Relaxed crystal structures

NaGdTiO4 (P4/nmm), relaxed in r2SCAN:
{"group": "P4/nmm", "origin": 2, "cell": {"a": 3.7, "c": 12.825}, "sites": [["Na", "2c", 0.25, 0.25, 0.0828], ["Gd", "2c", 0.25, 0.25, 0.3939], ["Ti", "2c", 0.25, 0.25, 0.7678], ["O", "2c", 0.25, 0.25, 0.5672], ["O", "2c", 0.25, 0.25, 0.9044], ["O", "4f", 0.75, 0.25, 0.2709]]}

Tl4GdTe3 (I4/mcm), relaxed in r2SCAN:
{"group": "I4/mcm", "cell": {"a": 8.792, "c": 13.309}, "sites": [["Tl", "16l", 0.1438, 0.6438, 0.1659], ["Gd", "4c", 0, 0, 0], ["Te", "4a", 0, 0, 0.25], ["Te", "8h", 0.3264, 0.8264, 0]]}

GdTl4SbTe2 (I4/mcm), relaxed in r2SCAN:
{"group": "I4/mcm", "cell": {"a": 8.745, "c": 13.331}, "sites": [["Tl", "16l", 0.1464, 0.6464, 0.1668], ["Gd", "4c", 0, 0, 0], ["Sb", "4a", 0, 0, 0.25], ["Te", "8h", 0.3292, 0.8292, 0]]}

NaPb2GdTe4 (I4/mmm), relaxed in r2SCAN:
{"group": "I4/mmm", "cell": {"a": 6.42, "c": 13.038}, "sites": [["Gd", "2a", 0, 0, 0], ["Na", "2b", 0, 0, 0.5], ["Pb", "4d", 0, 0.5, 0.25], ["Te", "4c", 0, 0.5, 0], ["Te", "4e", 0, 0, 0.2384]]}

GdMgAlTe4 (I222), relaxed in r2SCAN:
{"group": "I222", "cell": {"a": 7.551, "b": 8.502, "c": 7.006}, "sites": [["Gd", "2a", 0, 0, 0], ["Al", "2b", 0.5, 0, 0], ["Mg", "2d", 0, 0.5, 0], ["Te", "8k", 0.2006, 0.3333, 0.2687]]}

LaMgAlTe4 (I222), relaxed in r2SCAN:
{"group": "I222", "cell": {"a": 7.985, "b": 8.148, "c": 6.98}, "sites": [["La", "2a", 0, 0, 0], ["Al", "2b", 0.5, 0, 0], ["Mg", "2d", 0, 0.5, 0], ["Te", "8k", 0.1835, 0.3198, 0.268]]}

K2GdAlTe4 (I-42m), relaxed in r2SCAN:
{"group": "I-42m", "cell": {"a": 8.65, "c": 7.474}, "sites": [["Gd", "2a", 0, 0, 0], ["Al", "2b", 0, 0, 0.5], ["K", "4c", 0, 0.5, 0], ["Te", "8i", 0.1732, 0.1732, 0.2847]]}
